Relaxed point defects in ZnTeAlSb (Pmm2)

Each is one defect in a periodic cell, named by the atoms that it adds and removes. Nearby atoms may have rearranged, and its site needn't be the most stable one. Unless it was free, the lattice is the bulk crystal's, which may come from another functional.

One Te vacancy (Al12Sb12Te11Zn12, charge +2), relaxed in r2SCAN:
47
Lattice="-8.7441 0 6.114 8.7441 0 6.114 0 13.0549 0" pbc="T T T"
Te 0.002 6.558 1.588
Te 0.001 10.851 1.589
Al -2.219 6.568 3.139
Al 2.224 6.57 3.138
Al -2.219 10.842 3.143
Al 2.223 10.844 3.141
Al -2.687 2.176 3.469
Al 2.692 2.18 3.471
Sb -6.5 0.005 4.665
Sb 6.503 0.003 4.658
Sb -6.499 4.352 4.66
Sb -2.159 4.406 4.653
Sb 2.156 4.41 4.653
Sb 6.498 4.351 4.664
Sb -6.569 8.706 4.662
Sb -2.181 8.704 4.668
Sb 2.18 8.706 4.668
Sb 6.569 8.705 4.662
Sb -2.159 13.003 4.656
Sb 2.162 13.003 4.657
Zn -4.378 8.705 6.014
Zn 4.377 8.708 6.014
Zn 0.002 0.01 6.088
Zn -0.002 4.346 6.087
Zn -4.341 4.413 6.087
Zn 4.337 4.413 6.088
Zn -0.001 8.705 6.058
Zn -4.343 13.001 6.091
Zn 4.347 13.001 6.09
Te -4.258 2.179 7.661
Te 0.002 2.178 7.66
Te 4.261 2.178 7.663
Te 0 6.521 7.67
Te -4.356 6.56 7.668
Te 4.36 6.561 7.668
Te -4.358 10.851 7.668
Te 0.004 10.889 7.67
Te 4.364 10.854 7.669
Al -2.105 2.179 9.298
Al 2.109 2.177 9.3
Al -2.185 6.541 9.277
Al 2.187 6.544 9.276
Al -2.184 10.867 9.275
Al 2.19 10.87 9.277
Zn 0.001 4.78 11.879
Zn -0.001 12.63 11.882
Zn -0.001 8.705 12.17

One Te vacancy (Al12Sb12Te11Zn12, charge -2), relaxed in r2SCAN:
47
Lattice="-8.7441 0 6.114 8.7441 0 6.114 0 13.0549 0" pbc="T T T"
Te 0.017 6.541 1.635
Te -0.011 10.875 1.637
Al -1.642 2.084 2.609
Al 1.643 2.261 2.605
Al -2.199 6.458 3.255
Al 2.223 6.484 3.263
Al -2.218 10.923 3.262
Al 2.203 10.952 3.259
Sb 2.132 0.198 4.518
Sb -2.128 4.155 4.513
Sb -2.165 0.135 4.57
Sb 2.164 4.214 4.571
Sb 6.502 0.048 4.715
Sb -6.542 0.057 4.748
Sb -6.497 4.311 4.72
Sb 6.541 4.3 4.743
Sb -6.541 8.704 4.722
Sb -2.196 8.691 4.696
Sb 2.199 8.716 4.696
Sb 6.543 8.708 4.723
Zn 0 -0.001 5.984
Zn 4.238 0.131 6.024
Zn -4.233 4.232 6.024
Zn -0.001 4.353 5.985
Zn -4.277 0.124 6.056
Zn 4.276 4.228 6.059
Zn -4.348 8.7 6.144
Zn 0.001 8.707 6.091
Zn 4.349 8.712 6.147
Te 0.002 2.176 7.679
Te -4.333 6.485 7.714
Te -0.007 6.506 7.715
Te 4.354 6.49 7.713
Te -4.353 10.918 7.713
Te 0.008 10.906 7.717
Te 4.337 10.931 7.715
Te -4.378 2.194 7.751
Te 4.384 2.161 7.763
Al -2.174 2.18 9.24
Al 2.177 2.176 9.248
Al 2.185 6.508 9.342
Al -2.184 10.902 9.343
Al -2.18 6.501 9.364
Al 2.183 10.912 9.366
Zn 0.038 4.488 12.135
Zn -0.04 12.945 12.15
Zn 0.001 8.709 12.214

One Te vacancy (Al12Sb12Te11Zn12, charge +1, atomic moments summing to 0.2 μB), relaxed in r2SCAN:
47
Lattice="-8.7441 0 6.114 8.7441 0 6.114 0 13.0549 0" pbc="T T T"
Te 0.001 6.558 1.568
Te 0.004 10.854 1.568
Al -2.2 6.569 3.145
Al 2.208 6.567 3.149
Al -2.201 10.839 3.145
Al 2.203 10.848 3.155
Al -2.882 2.166 3.589
Al 2.996 2.187 3.652
Sb -2.142 4.411 4.634
Sb 2.132 4.419 4.642
Sb -2.136 12.986 4.649
Sb 2.137 13.004 4.636
Sb -6.491 0.007 4.655
Sb 6.489 0.017 4.658
Sb -6.5 4.341 4.657
Sb 6.483 4.347 4.658
Sb -6.561 8.704 4.664
Sb -2.18 8.705 4.671
Sb 2.18 8.706 4.669
Sb 6.557 8.706 4.663
Zn -4.319 4.439 6.044
Zn -4.374 8.705 6.031
Zn 4.371 8.706 6.032
Zn 0.007 0.021 6.089
Zn -0.006 4.338 6.081
Zn 4.304 4.439 6.056
Zn 0 8.705 6.062
Zn -4.314 12.977 6.056
Zn 4.308 12.977 6.052
Te -4.254 2.184 7.592
Te 4.254 2.176 7.617
Te -0.004 2.181 7.664
Te -0.001 6.522 7.676
Te -4.367 6.559 7.68
Te 4.373 6.563 7.686
Te -4.372 10.849 7.685
Te 4.372 10.849 7.683
Te 0 10.887 7.678
Al -2.162 2.181 9.266
Al 2.142 2.174 9.269
Al -2.188 6.538 9.285
Al 2.189 6.535 9.284
Al -2.189 10.877 9.288
Al 2.192 10.87 9.282
Zn -0.006 4.758 11.868
Zn -0.002 12.649 11.863
Zn -0.002 8.707 12.156

One Te vacancy (Al12Sb12Te11Zn12, charge -1, atomic moments summing to 0.4 μB), relaxed in r2SCAN:
47
Lattice="-8.7441 0 6.114 8.7441 0 6.114 0 13.0549 0" pbc="T T T"
Te 0.007 6.53 1.61
Te -0.001 10.88 1.609
Al -1.54 2.175 2.939
Al 1.535 2.185 2.934
Al -2.205 6.484 3.232
Al 2.216 6.481 3.235
Al -2.21 10.93 3.234
Al 2.209 10.929 3.234
Sb -2.148 0.104 4.629
Sb 2.149 0.106 4.621
Sb -2.146 4.253 4.623
Sb 2.151 4.253 4.631
Sb -6.489 0.037 4.668
Sb 6.493 0.04 4.667
Sb -6.491 4.317 4.673
Sb 6.492 4.317 4.668
Sb -6.543 8.706 4.698
Sb -2.199 8.705 4.678
Sb 2.199 8.707 4.677
Sb 6.543 8.705 4.699
Zn -4.301 0.128 6.08
Zn 4.3 0.132 6.077
Zn -4.298 4.228 6.077
Zn 4.302 4.226 6.082
Zn 0 4.398 6.058
Zn -4.364 8.705 6.109
Zn 0 8.705 6.062
Zn 4.363 8.707 6.11
Zn 0.003 13.01 6.056
Te 0.003 2.177 7.673
Te -4.36 6.495 7.686
Te 0 6.54 7.719
Te 4.366 6.497 7.689
Te -4.364 10.914 7.687
Te 0.002 10.87 7.72
Te 4.365 10.917 7.687
Te -4.514 2.178 7.778
Te 4.517 2.177 7.787
Al -2.221 2.178 9.205
Al 2.225 2.179 9.209
Al -2.202 6.524 9.317
Al 2.204 6.524 9.316
Al -2.203 10.885 9.316
Al 2.206 10.886 9.316
Zn -0.001 4.645 11.946
Zn 0.001 12.767 11.945
Zn 0 8.705 12.187

One Sb vacancy (Al12Sb11Te12Zn12, charge +3), relaxed in r2SCAN:
47
Lattice="-8.7441 0 6.114 8.7441 0 6.114 0 13.0549 0" pbc="T T T"
Te -0.035 2.159 1.514
Te -0.032 10.894 1.511
Te 0.015 6.526 1.577
Al 2.189 2.749 2.759
Al 2.19 10.309 2.759
Al -2.189 6.532 3.136
Al -2.172 2.251 3.207
Al 2.185 6.531 3.189
Al -2.171 10.812 3.203
Sb -6.559 0.001 4.635
Sb -2.157 0.003 4.578
Sb 6.536 0.001 4.579
Sb -6.565 4.367 4.667
Sb -2.198 4.403 4.67
Sb 2.185 4.369 4.75
Sb 6.565 4.396 4.672
Sb -6.557 8.69 4.667
Sb -2.2 8.661 4.67
Sb 6.566 8.655 4.673
Sb 2.188 8.691 4.753
Zn -4.368 0.001 5.955
Zn -4.383 4.408 6.027
Zn -4.382 8.656 6.034
Zn -0.054 4.39 6.056
Zn 4.422 4.386 6.058
Zn -0.055 8.665 6.052
Zn 4.423 8.67 6.061
Zn 4.847 0.003 6.464
Zn -0.464 13.052 6.458
Te -4.338 2.163 7.623
Te -4.335 10.899 7.626
Te 0.004 2.231 7.705
Te 4.366 2.233 7.72
Te -4.387 6.53 7.698
Te 0.015 6.53 7.673
Te 4.361 6.527 7.679
Te 0.005 10.82 7.708
Te 4.368 10.827 7.716
Al -2.2 2.247 9.314
Al 2.182 2.191 9.326
Al -2.181 6.526 9.25
Al 2.187 6.528 9.285
Al -2.198 10.806 9.319
Al 2.186 10.866 9.326
Zn -0.001 0.001 12.085
Zn 0.008 8.652 12.148
Zn 0.002 4.397 12.154

One Sb vacancy (Al12Sb11Te12Zn12, charge -3), relaxed in r2SCAN:
47
Lattice="-8.7441 0 6.114 8.7441 0 6.114 0 13.0549 0" pbc="T T T"
Zn 0.008 4.302 0.011
Te -0.09 10.893 1.512
Te 0.071 2.125 1.625
Te 0.001 6.528 1.605
Al -2.243 10.914 3.119
Al -2.12 2.107 3.185
Al -2.2 6.532 3.194
Al 2.186 6.533 3.326
Al 2.44 1.456 3.36
Al 1.913 11.643 3.388
Sb 2.239 4.133 4.542
Sb 2.136 8.931 4.538
Sb 6.217 0.053 4.711
Sb -2.142 4.332 4.669
Sb 6.59 4.32 4.664
Sb -6.549 4.361 4.697
Sb -6.562 8.692 4.698
Sb -2.213 8.734 4.67
Sb 6.516 8.726 4.664
Sb -1.852 13.002 4.711
Sb -6.556 13.053 4.738
Zn 3.395 0.426 5.606
Zn 0.918 12.659 5.647
Zn 8.553 0.034 6.006
Zn 0.109 4.251 6.04
Zn 4.352 4.303 6.038
Zn 0.03 8.746 6.039
Zn 4.263 8.792 6.028
Zn -4.184 13.017 6.005
Zn -4.332 4.36 6.064
Zn -4.378 8.762 6.119
Te -4.278 2.165 7.625
Te 0.092 2.063 7.657
Te 4.389 2.156 7.731
Te -4.367 6.534 7.725
Te 0.018 6.505 7.652
Te 4.361 6.543 7.661
Te -4.442 10.94 7.741
Te -0.012 10.889 7.728
Te 4.288 10.967 7.67
Al -2.123 2.132 9.234
Al 2.205 2.169 9.317
Al -2.163 6.524 9.306
Al 2.188 6.527 9.293
Al 2.172 10.881 9.319
Al -2.253 10.953 9.296
Zn -0.036 8.701 12.176

One Sb vacancy (Al12Sb11Te12Zn12, charge +1), relaxed in r2SCAN:
47
Lattice="-8.7441 0 6.114 8.7441 0 6.114 0 13.0549 0" pbc="T T T"
Te 0.013 2.129 1.546
Te 0.018 10.925 1.535
Te -0.009 6.523 1.576
Al -2.225 6.534 3.146
Al 2.187 1.585 3.164
Al -2.136 2.236 3.162
Al 2.185 6.529 3.195
Al -2.133 10.831 3.152
Al 2.186 11.478 3.167
Sb 2.192 4.106 4.535
Sb 2.187 8.951 4.539
Sb -2.151 0.003 4.56
Sb -6.553 0.002 4.695
Sb -6.566 4.377 4.655
Sb -2.211 4.376 4.678
Sb 6.575 4.364 4.672
Sb -6.554 8.681 4.656
Sb -2.212 8.694 4.674
Sb 6.575 8.681 4.679
Zn 0.049 4.353 5.948
Zn 4.325 4.365 5.956
Zn 0.046 8.694 5.95
Zn 4.322 8.699 5.96
Zn -4.308 13.053 6.018
Zn -4.406 4.374 6.07
Zn -4.4 8.699 6.077
Zn 4.821 0.003 6.435
Zn -0.454 13.051 6.444
Te 0.036 6.525 7.599
Te 4.34 6.529 7.615
Te -4.388 2.132 7.654
Te 0.011 2.228 7.7
Te 4.361 2.234 7.71
Te -4.36 6.531 7.704
Te 0.012 10.82 7.703
Te 4.362 10.829 7.709
Te -4.384 10.929 7.667
Al 2.184 6.529 9.241
Al -2.237 2.228 9.264
Al 2.184 2.17 9.342
Al -2.138 6.526 9.26
Al -2.234 10.82 9.275
Al 2.185 10.887 9.342
Sb -2.218 0 10.671
Zn -0.058 0.002 12.129
Zn 0.019 4.353 12.186
Zn 0.027 8.689 12.187

One Sb vacancy (Al12Sb11Te12Zn12, charge -1), loosely relaxed in r2SCAN:
47
Lattice="-8.7441 0 6.114 8.7441 0 6.114 0 13.0549 0" pbc="T T T"
Zn 0.049 8.793 0.041
Te -0.079 2.194 1.598
Te -0.026 6.533 1.587
Te 0.2 10.979 1.765
Al -2.341 2.187 3.104
Al -2.2 6.513 3.246
Al 2.184 6.492 3.162
Al -2.153 10.946 3.155
Al 2.518 10.971 3.488
Al 1.836 1.988 3.578
Sb -6.568 0.01 4.676
Sb -2.145 0.063 4.671
Sb -6.579 4.344 4.693
Sb -2.242 4.307 4.719
Sb 6.526 4.319 4.671
Sb 2.159 4.369 4.703
Sb 2.224 8.63 4.684
Sb -6.546 8.743 4.68
Sb -2.153 8.744 4.657
Sb 6.624 8.776 4.689
Sb 6.494 13 4.666
Zn 3.958 12.282 5.107
Zn 0.382 0.679 5.265
Zn -4.342 8.687 6.038
Zn -4.365 0.022 6.107
Zn 4.342 4.317 6.108
Zn -0.027 4.392 6.104
Zn 4.41 8.7 6.085
Zn 0.043 8.76 6.084
Zn 8.717 13.043 6.117
Zn -4.427 4.264 6.155
Te 0.132 11.022 7.527
Te 4.273 2.087 7.593
Te -0.006 2.167 7.649
Te 4.376 10.929 7.627
Te -4.345 6.515 7.711
Te 4.389 6.519 7.716
Te -0.006 6.572 7.717
Te -4.278 10.839 7.669
Te -4.575 2.065 7.893
Al -2.014 10.903 9.179
Al 2.194 10.9 9.247
Al -2.239 2.123 9.275
Al 2.187 2.19 9.267
Al 2.19 6.541 9.331
Al -2.163 6.547 9.362
Zn -0.031 4.349 12.182

One Sb vacancy (Al12Sb11Te12Zn12, charge +2, atomic moments summing to 0.3 μB), relaxed in r2SCAN:
47
Lattice="-8.7441 0 6.114 8.7441 0 6.114 0 13.0549 0" pbc="T T T"
Te -0.012 2.164 1.521
Te -0.012 10.885 1.51
Te 0.003 6.525 1.563
Al 2.193 2.261 3.03
Al 2.184 10.792 3.029
Al -2.19 6.533 3.145
Al -2.154 2.241 3.175
Al 2.186 6.528 3.152
Al -2.156 10.826 3.165
Sb -2.159 0.003 4.567
Sb -6.557 0.001 4.676
Sb 2.185 4.323 4.669
Sb -6.566 4.37 4.656
Sb -2.19 4.385 4.67
Sb 6.562 4.373 4.668
Sb -6.555 8.686 4.652
Sb -2.195 8.684 4.664
Sb 2.18 8.732 4.672
Sb 6.562 8.671 4.671
Zn -4.339 0.001 6.004
Zn -4.387 4.393 6.027
Zn -0.01 4.383 6.033
Zn 4.379 4.389 6.024
Zn -4.384 8.682 6.034
Zn -0.017 8.669 6.03
Zn 4.377 8.677 6.024
Zn 4.814 0.007 6.43
Zn -0.428 13.05 6.418
Te -4.355 2.171 7.628
Te -4.355 10.894 7.638
Te 0.015 2.224 7.693
Te 4.359 2.235 7.709
Te -4.376 6.533 7.676
Te 0.007 6.528 7.661
Te 4.366 6.532 7.661
Te 0.013 10.826 7.699
Te 4.358 10.83 7.701
Al -2.213 2.233 9.279
Al 2.184 2.177 9.332
Al -2.184 6.524 9.26
Al 2.187 6.527 9.261
Al -2.215 10.815 9.289
Al 2.187 10.881 9.332
Sb -2.212 -0.001 10.68
Zn -0.034 0.001 12.12
Zn 0.015 8.665 12.149
Zn 0.007 4.378 12.158

One Sb vacancy (Al12Sb11Te12Zn12, charge -2, atomic moments summing to 0.4 μB), relaxed in r2SCAN:
47
Lattice="-8.7441 0 6.114 8.7441 0 6.114 0 13.0549 0" pbc="T T T"
Zn 0.015 8.781 0.03
Te -0.077 2.171 1.597
Te -0.013 6.531 1.589
Te 0.124 10.958 1.708
Al -2.336 2.159 3.087
Al -2.196 6.517 3.227
Al 2.188 6.51 3.224
Al -2.156 10.914 3.155
Al 1.874 1.687 3.542
Al 2.503 11.289 3.508
Sb 2.172 4.24 4.596
Sb 2.202 8.777 4.607
Sb 6.525 13.032 4.65
Sb -6.564 0.002 4.703
Sb -2.174 0.031 4.656
Sb -6.562 4.342 4.708
Sb -2.217 4.305 4.681
Sb 6.52 4.332 4.685
Sb -6.548 8.722 4.71
Sb -2.152 8.73 4.677
Sb 6.585 8.766 4.695
Zn 4.067 12.237 5.214
Zn 0.273 0.824 5.283
Zn 0.025 4.358 6.048
Zn -4.348 0.03 6.111
Zn -4.378 4.28 6.131
Zn 4.296 4.31 6.079
Zn -4.337 8.712 6.077
Zn 4.344 8.708 6.066
Zn 0.065 8.753 6.084
Zn 8.703 13.045 6.115
Te 4.261 2.082 7.59
Te 0.113 10.99 7.57
Te 0 2.188 7.693
Te -4.348 6.521 7.715
Te 0.007 6.544 7.699
Te 4.364 6.513 7.707
Te -4.278 10.88 7.703
Te 4.368 10.895 7.687
Te -4.472 2.115 7.811
Al -2.023 10.903 9.202
Al -2.218 2.156 9.266
Al 2.198 2.177 9.292
Al 2.184 6.532 9.337
Al 2.172 10.885 9.286
Al -2.166 6.547 9.354
Zn -0.029 4.333 12.191

One Sb vacancy (Al12Sb11Te12Zn12, charge -4, atomic moments summing to 0.4 μB), relaxed in r2SCAN:
47
Lattice="-8.7441 0 6.114 8.7441 0 6.114 0 13.0549 0" pbc="T T T"
Te 0.02 2.142 1.593
Te 0.012 6.532 1.594
Te -0.04 10.902 1.566
Al -2.162 2.123 3.147
Al -2.217 10.927 3.123
Al -2.182 6.528 3.192
Al 2.187 6.531 3.352
Al 2.291 1.38 3.535
Al 2.068 11.705 3.553
Sb 2.213 4.128 4.54
Sb 2.163 8.936 4.53
Sb -6.56 -0.001 4.732
Sb 6.291 0.017 4.701
Sb -2.156 4.329 4.667
Sb 6.56 4.327 4.655
Sb -6.553 4.351 4.697
Sb -6.563 8.701 4.7
Sb -2.191 8.73 4.66
Sb 6.522 8.728 4.661
Sb -1.922 13.04 4.7
Zn 3.482 0.173 5.51
Zn 0.85 12.884 5.536
Zn 8.578 0.007 6.015
Zn 0.095 4.271 6.04
Zn 4.319 4.287 6.041
Zn 0.057 8.767 6.032
Zn 4.271 8.779 6.034
Zn -4.211 13.05 6.006
Zn -4.338 4.308 6.085
Zn 8.726 4.3 6.106
Zn -4.358 8.763 6.108
Zn 8.702 8.75 6.084
Te 0.068 2.088 7.658
Te 4.363 2.126 7.696
Te -4.326 2.153 7.679
Te -4.378 6.526 7.714
Te 0.017 6.523 7.659
Te 4.365 6.532 7.67
Te -4.382 10.924 7.707
Te 0.018 10.922 7.692
Te 4.31 10.955 7.671
Al -2.149 2.125 9.237
Al 2.199 2.164 9.3
Al -2.178 6.529 9.301
Al 2.189 6.527 9.306
Al -2.204 10.938 9.258
Al 2.178 10.887 9.303

One Zn vacancy (Al12Sb12Te12Zn11, charge -2), loosely relaxed in r2SCAN:
47
Lattice="-8.7441 0 6.114 8.7441 0 6.114 0 13.0549 0" pbc="T T T"
Te 0.003 2.106 1.533
Te -0.001 10.954 1.532
Te 0.002 6.533 1.558
Al -2.124 2.179 3.142
Al 2.131 2.179 3.142
Al -2.126 10.882 3.143
Al 2.128 10.884 3.14
Al -2.173 6.534 3.19
Al 2.178 6.531 3.19
Sb -2.194 0.003 4.657
Sb 2.2 0.004 4.659
Sb -6.572 4.328 4.653
Sb -2.196 4.348 4.667
Sb 2.2 4.347 4.669
Sb 6.575 4.325 4.653
Sb -6.573 8.74 4.651
Sb -2.2 8.716 4.673
Sb 2.199 8.716 4.668
Sb 6.572 8.735 4.651
Sb -6.813 0.008 4.768
Sb 6.82 -0.001 4.77
Zn -4.485 0.01 5.896
Zn 4.491 0.003 5.899
Zn 0.001 8.716 6.049
Zn 0.003 0.003 6.053
Zn -4.392 4.33 6.057
Zn 0.001 4.348 6.051
Zn 4.396 4.325 6.06
Zn -4.397 8.737 6.062
Zn 4.394 8.733 6.059
Te -4.387 2.156 7.679
Te 0.003 2.188 7.674
Te 4.393 2.152 7.679
Te -4.376 6.532 7.688
Te 0.003 6.531 7.686
Te 4.38 6.529 7.688
Te -4.39 10.913 7.677
Te 0.001 10.873 7.675
Te 4.393 10.907 7.679
Al -2.202 2.082 9.316
Al 2.209 2.087 9.313
Al -2.187 6.53 9.315
Al 2.192 6.533 9.317
Al -2.206 10.976 9.313
Al 2.209 10.982 9.313
Zn 0 4.287 12.224
Zn -0.001 8.779 12.219

One Zn vacancy (Al12Sb12Te12Zn11, charge -1, atomic moments summing to 0.5 μB), relaxed in r2SCAN:
47
Lattice="-8.7441 0 6.114 8.7441 0 6.114 0 13.0549 0" pbc="T T T"
Zn 0.002 4.287 0.019
Zn -0.004 8.773 0.016
Te 0.016 2.095 1.552
Te 0.003 6.532 1.565
Te -0.008 10.963 1.552
Al -2.117 2.185 3.159
Al 2.142 2.191 3.164
Al -2.18 6.532 3.178
Al 2.186 6.532 3.18
Al -2.136 10.872 3.166
Al 2.121 10.879 3.162
Sb -2.263 0.005 4.661
Sb 2.266 0.007 4.663
Sb -6.575 4.338 4.672
Sb 6.582 4.338 4.67
Sb -2.187 4.357 4.664
Sb 2.201 4.36 4.67
Sb -6.58 8.724 4.672
Sb -2.201 8.702 4.671
Sb 2.19 8.706 4.667
Sb 6.573 8.731 4.669
Zn -4.533 0.008 6.014
Zn 0.001 0.002 5.992
Zn -4.376 4.342 6.048
Zn 0.004 4.381 6.041
Zn -0.004 8.683 6.041
Zn 4.536 13.053 6.012
Zn 4.389 4.339 6.055
Zn -4.388 8.723 6.059
Zn 4.379 8.721 6.051
Te 0.006 2.194 7.621
Te -0.005 10.867 7.622
Te -4.378 2.173 7.699
Te 4.401 2.168 7.696
Te -4.369 6.53 7.686
Te 0.002 6.532 7.698
Te 4.373 6.531 7.686
Te -4.397 10.893 7.699
Te 4.383 10.892 7.7
Al -2.147 2.151 9.277
Al 2.167 2.156 9.269
Al -2.186 6.533 9.316
Al 2.191 6.531 9.314
Al -2.167 10.92 9.275
Al 2.147 10.902 9.272
Sb -1.878 0.007 10.803
Sb 1.899 0.005 10.786

One Al vacancy (Al11Sb12Te12Zn12, charge -3), relaxed in r2SCAN:
47
Lattice="-8.7441 0 6.114 8.7441 0 6.114 0 13.0549 0" pbc="T T T"
Te 0.007 2.179 1.618
Te 0.011 6.511 1.579
Te 0.009 10.899 1.577
Al -2.16 2.176 3.091
Al -2.172 6.51 3.182
Al -2.173 10.897 3.182
Al 2.187 6.408 3.316
Al 2.179 10.997 3.317
Sb 2.177 0.266 4.474
Sb 2.192 4.083 4.468
Sb -6.564 0.017 4.708
Sb -2.171 0.017 4.658
Sb 6.534 0.02 4.654
Sb -6.559 4.336 4.705
Sb -2.169 4.334 4.659
Sb 6.537 4.336 4.654
Sb -6.555 8.705 4.682
Sb -2.195 8.703 4.678
Sb 2.182 8.702 4.651
Sb 6.559 8.704 4.68
Zn 0.123 4.358 5.955
Zn 4.256 4.361 5.958
Zn 4.249 13.043 5.953
Zn 0.112 13.05 5.968
Zn -4.33 0.108 6.085
Zn 8.689 0.117 6.088
Zn 8.693 4.243 6.087
Zn -4.327 4.25 6.086
Zn -4.372 8.705 6.111
Zn 0.014 8.704 6.07
Zn 4.346 8.703 6.068
Te -4.372 2.178 7.723
Te 0.02 2.177 7.677
Te 4.352 2.173 7.676
Te -4.377 6.51 7.705
Te 0.009 6.515 7.685
Te 4.366 6.516 7.694
Te -4.383 10.899 7.706
Te 0.005 10.889 7.688
Te 4.365 10.891 7.694
Al -2.215 2.178 9.203
Al 2.186 2.176 9.282
Al -2.19 6.512 9.297
Al 2.185 6.506 9.317
Al -2.195 10.896 9.298
Al 2.184 10.904 9.318
Zn -0.001 8.705 12.218

One Al vacancy (Al11Sb12Te12Zn12, charge -2, atomic moments summing to 0.5 μB), relaxed in r2SCAN:
47
Lattice="-8.7441 0 6.114 8.7441 0 6.114 0 13.0549 0" pbc="T T T"
Te 0.001 6.506 1.56
Te -0.001 10.902 1.561
Te 0.039 2.171 1.65
Al -2.147 2.175 3.092
Al 2.184 6.408 3.227
Al -2.179 6.512 3.178
Al -2.183 10.899 3.177
Al 2.184 10.994 3.224
Sb 6.56 0.024 4.645
Sb 2.18 0.211 4.592
Sb 2.184 4.134 4.59
Sb -2.196 4.332 4.65
Sb 2.184 8.703 4.628
Sb -6.565 0.017 4.701
Sb -2.204 0.022 4.65
Sb -6.563 4.337 4.703
Sb 6.561 4.329 4.654
Sb -6.551 8.705 4.668
Sb -2.2 8.705 4.665
Sb 6.563 8.702 4.663
Zn 0.031 0.016 5.995
Zn 4.335 0.035 5.994
Zn 0.033 4.319 6
Zn 4.327 4.341 5.997
Zn 0.011 8.702 6.049
Zn 4.354 8.706 6.047
Zn -4.352 0.126 6.094
Zn 8.705 0.124 6.096
Zn -4.346 4.235 6.094
Zn 8.707 4.223 6.1
Zn -4.375 8.704 6.099
Te 0.013 2.171 7.687
Te 4.361 2.18 7.692
Te -4.366 6.501 7.692
Te 0.016 6.514 7.666
Te 4.363 6.525 7.682
Te -4.369 10.907 7.687
Te 0.012 10.886 7.672
Te 4.363 10.897 7.67
Te -4.405 2.179 7.759
Al -2.223 2.18 9.203
Al 2.187 2.177 9.291
Al -2.178 6.506 9.294
Al 2.186 6.504 9.309
Al -2.185 10.896 9.293
Al 2.189 10.906 9.307
Zn 0.004 8.704 12.194

One interstitial Te atom (Al12Sb12Te13Zn12, charge -2), loosely relaxed in r2SCAN:
49
Lattice="-8.7441 0 6.114 8.7441 0 6.114 0 13.0549 0" pbc="T T T"
Te -0.959 10.465 1.064
Te -0.162 2.672 1.431
Te -0.039 6.552 1.623
Te 1.009 12.714 2.198
Al 2.191 1.823 3.182
Al -2.09 2.247 3.178
Al -2.21 6.515 3.229
Al 2.141 6.465 3.214
Al -2.254 10.72 3.222
Al 2.563 11.086 3.431
Sb -6.417 0.104 4.602
Sb 2.157 4.193 4.585
Sb 2.173 8.731 4.612
Sb -2.03 13.028 4.593
Sb 6.665 0.041 4.74
Sb -6.597 8.741 4.694
Sb -2.2 4.356 4.751
Sb -2.218 8.634 4.802
Sb 2.617 0.051 5.165
Zn -4.206 0.036 6.005
Zn -4.445 4.279 6.027
Zn 4.341 4.372 5.966
Zn 4.361 8.716 6.028
Zn 0.164 13.04 6.021
Zn 0.037 4.333 6.064
Zn -4.433 8.746 6.118
Zn 0.035 8.721 6.079
Zn 4.742 13.02 6.501
Te -4.543 6.487 7.578
Te 0.062 6.526 7.646
Te -4.353 2.149 7.679
Te -0.003 2.168 7.686
Te 4.481 2.326 7.75
Te 4.396 6.534 7.664
Te -4.213 10.925 7.719
Te -0.023 10.886 7.707
Te 4.25 10.759 7.861
Al -2.301 6.511 9.027
Al 2.228 2.232 9.212
Al -2.206 2.163 9.282
Al 2.233 6.587 9.281
Al 2.081 10.937 9.34
Al -2.116 10.876 9.375
Sb -2.269 4.436 10.613
Sb -2.267 8.554 10.621
Sb 2.144 4.396 10.723
Zn -0.117 4.641 11.977
Zn -0.088 8.427 12.039
Zn 0.16 0.457 12.081

One interstitial Te atom (Al12Sb12Te13Zn12, charge -1, atomic moments summing to 0.5 μB), loosely relaxed in r2SCAN:
49
Lattice="-8.7441 0 6.114 8.7441 0 6.114 0 13.0549 0" pbc="T T T"
Te -0.946 10.548 1.025
Te -0.095 2.583 1.489
Te -0.03 6.556 1.614
Te 0.964 12.492 2.216
Al 2.122 1.901 3.135
Al -2.107 2.238 3.213
Al -2.21 6.509 3.218
Al 2.162 6.468 3.204
Al -2.316 10.762 3.201
Al 2.629 11.003 3.453
Sb 6.489 8.59 4.539
Sb -6.424 0.089 4.605
Sb 2.16 4.218 4.596
Sb -6.589 4.398 4.617
Sb 6.5 4.409 4.565
Sb 2.179 8.694 4.641
Sb -2.062 13.024 4.614
Sb 6.651 0.069 4.693
Sb -6.561 8.742 4.696
Sb -2.182 4.365 4.754
Sb -2.215 8.653 4.751
Sb 2.54 0.074 5.078
Zn -4.235 0.026 6.028
Zn -4.431 4.299 6.025
Zn 4.336 4.379 5.984
Zn 4.361 8.701 6.043
Zn 0.125 13.047 6.044
Zn 0.045 4.358 6.078
Zn -4.397 8.724 6.121
Zn 0.014 8.724 6.062
Zn 4.705 0.043 6.41
Te -4.487 6.489 7.612
Te -4.395 2.156 7.669
Te -0.009 2.179 7.68
Te 0.047 6.548 7.659
Te 4.389 6.535 7.673
Te -4.186 10.907 7.718
Te -0.006 10.884 7.695
Te 4.475 2.327 7.759
Te 4.227 10.819 7.781
Al -2.265 6.497 9.105
Al 2.215 2.232 9.227
Al -2.224 2.192 9.258
Al 2.222 6.587 9.284
Al 2.093 10.926 9.331
Al -2.094 10.888 9.361
Zn -0.071 4.593 12.037
Zn -0.051 8.449 12.032
Zn 0.148 0.428 12.055
